Relaxed structures: P63mc AlN(11-20) on R-3 MgTiO3(01-12)

1 cell of AlN(11-20) on 1 of MgTiO3(01-12), with [0001] along [2-1-10]; the film is strained by +1.5% and +1.4% in the plane and −0.6% along its normal. The learned potential PET-MAD placed the film on the substrate, for up to three pairs of terminations. DFT then relaxed up to 6 Å on each side of the interface, with the rest of the substrate held and the rest of the film rigid, and the same atoms of each slab alone.

The interface (24 Al, 10 Mg, 24 N, 30 O and 10 Ti atoms), relaxed in r2SCAN+rVV10:
98
Lattice="5.0446 0 0 0 5.4458 0 0 0 50.4" pbc="T T F"
O 4.338 3.89 7.473
O 3.439 1.094 7.598
Mg 2.654 2.95 7.904
Ti 4.856 0.079 7.998
O 1.063 1.642 8.469
O 1.584 4.521 8.621
Ti 2.415 0.558 9.352
Mg 0.066 3.153 9.363
O 4.203 5.251 9.721
O 3.238 2.476 9.843
O 1.809 0.663 11.106
O 0.849 3.347 11.243
Ti 2.535 2.595 11.539
Mg 5.041 5.286 11.559
O 3.511 3.998 12.279
O 4.061 1.432 12.365
Mg 2.522 0.131 13.09
Ti 0 2.844 13.096
O 1.681 2.078 13.385
O 0.697 4.775 13.5
O 4.348 2.989 14.825
O 3.364 0.241 14.94
Mg 2.522 2.188 15.235
Ti 0 4.92 15.229
O 0.984 0.886 15.959
O 1.538 3.769 16.057
Mg 0 2.467 16.781
Ti 2.522 5.181 16.787
O 4.203 4.414 17.076
O 3.219 1.666 17.191
O 1.826 5.325 18.516
O 0.842 2.578 18.631
Ti 2.522 1.811 18.92
Mg 0 4.525 18.926
O 3.505 3.216 19.658
O 4.058 0.662 19.755
Ti 5.035 2.071 20.487
Mg 2.54 4.807 20.492
O 1.664 1.302 20.765
O 0.717 3.99 20.86
O 4.334 2.224 22.219
O 3.398 4.955 22.361
Mg 2.454 1.443 22.622
Ti 0.053 4.179 22.588
O 0.977 0.141 23.344
O 1.593 3.076 23.433
Mg 4.865 1.6 24.138
Ti 2.564 4.469 24.235
O 4.381 3.793 24.386
O 2.946 0.932 24.677
N 0.259 1.842 26.122
Al 2.109 1.82 26.058
N 2.62 3.66 26.079
Al 4.538 3.525 26.159
N 2.698 0.913 27.602
Al 4.609 0.91 27.567
N 0.139 4.557 27.576
Al 2.045 4.579 27.602
N 0.148 1.834 29.136
Al 2.063 1.835 29.129
N 2.667 3.64 29.128
Al 4.582 3.633 29.14
N 2.669 0.914 30.672
Al 4.583 0.919 30.67
N 0.147 4.561 30.668
Al 2.063 4.559 30.673
N 0.147 1.837 32.212
Al 2.063 1.833 32.212
N 2.668 3.636 32.212
Al 4.584 3.64 32.212
N 2.668 0.913 33.753
Al 4.584 0.918 33.753
N 0.147 4.56 33.753
Al 2.063 4.556 33.753
N 0.147 1.837 35.294
Al 2.063 1.833 35.294
N 2.668 3.636 35.294
Al 4.584 3.64 35.294
N 2.668 0.913 36.835
Al 4.584 0.918 36.835
N 0.147 4.56 36.835
Al 2.063 4.556 36.835
N 0.149 1.839 38.373
Al 2.062 1.835 38.371
N 2.671 3.634 38.372
Al 4.584 3.639 38.371
N 2.667 0.922 39.912
Al 4.585 0.914 39.894
N 0.146 4.552 39.912
Al 2.064 4.56 39.894
N 0.159 1.84 41.464
Al 2.073 1.846 41.499
N 2.682 3.634 41.464
Al 4.595 3.628 41.5
Al 4.488 0.745 42.784
Al 1.966 4.729 42.785
N 2.722 0.9 42.95
N 0.201 4.575 42.949

The strained slab of P63mc AlN(11-20) alone (24 Al and 24 N atoms), relaxed in r2SCAN+rVV10:
48
Lattice="5.0446 0 0 0 5.4458 0 0 0 30.24" pbc="T T F"
N 0.196 1.849 6.68
N 2.718 3.62 6.68
Al 1.966 1.999 6.846
Al 4.489 3.47 6.846
Al 4.596 0.903 8.136
Al 2.073 4.565 8.136
N 2.682 0.909 8.175
N 0.159 4.56 8.175
N 0.145 1.827 9.726
Al 2.063 1.834 9.74
N 2.667 3.641 9.726
Al 4.585 3.635 9.74
N 2.671 0.909 11.269
Al 4.585 0.915 11.265
N 0.148 4.559 11.269
Al 2.063 4.554 11.265
N 0.147 1.835 12.808
Al 2.063 1.831 12.808
N 2.669 3.634 12.809
Al 4.585 3.638 12.808
N 2.669 0.911 14.35
Al 4.585 0.915 14.349
N 0.147 4.558 14.349
Al 2.063 4.554 14.349
N 0.147 1.835 15.89
Al 2.063 1.831 15.89
N 2.669 3.634 15.891
Al 4.585 3.638 15.89
N 2.669 0.911 17.432
Al 4.585 0.915 17.431
N 0.147 4.558 17.431
Al 2.063 4.554 17.431
N 0.149 1.837 18.969
Al 2.062 1.832 18.968
N 2.671 3.632 18.969
Al 4.584 3.637 18.968
N 2.668 0.919 20.509
Al 4.586 0.911 20.49
N 0.146 4.55 20.508
Al 2.064 4.558 20.49
N 0.16 1.838 22.06
Al 2.074 1.844 22.095
N 2.682 3.632 22.061
Al 4.596 3.626 22.096
Al 4.488 0.743 23.38
Al 1.967 4.727 23.382
N 2.722 0.898 23.546
N 0.201 4.573 23.546
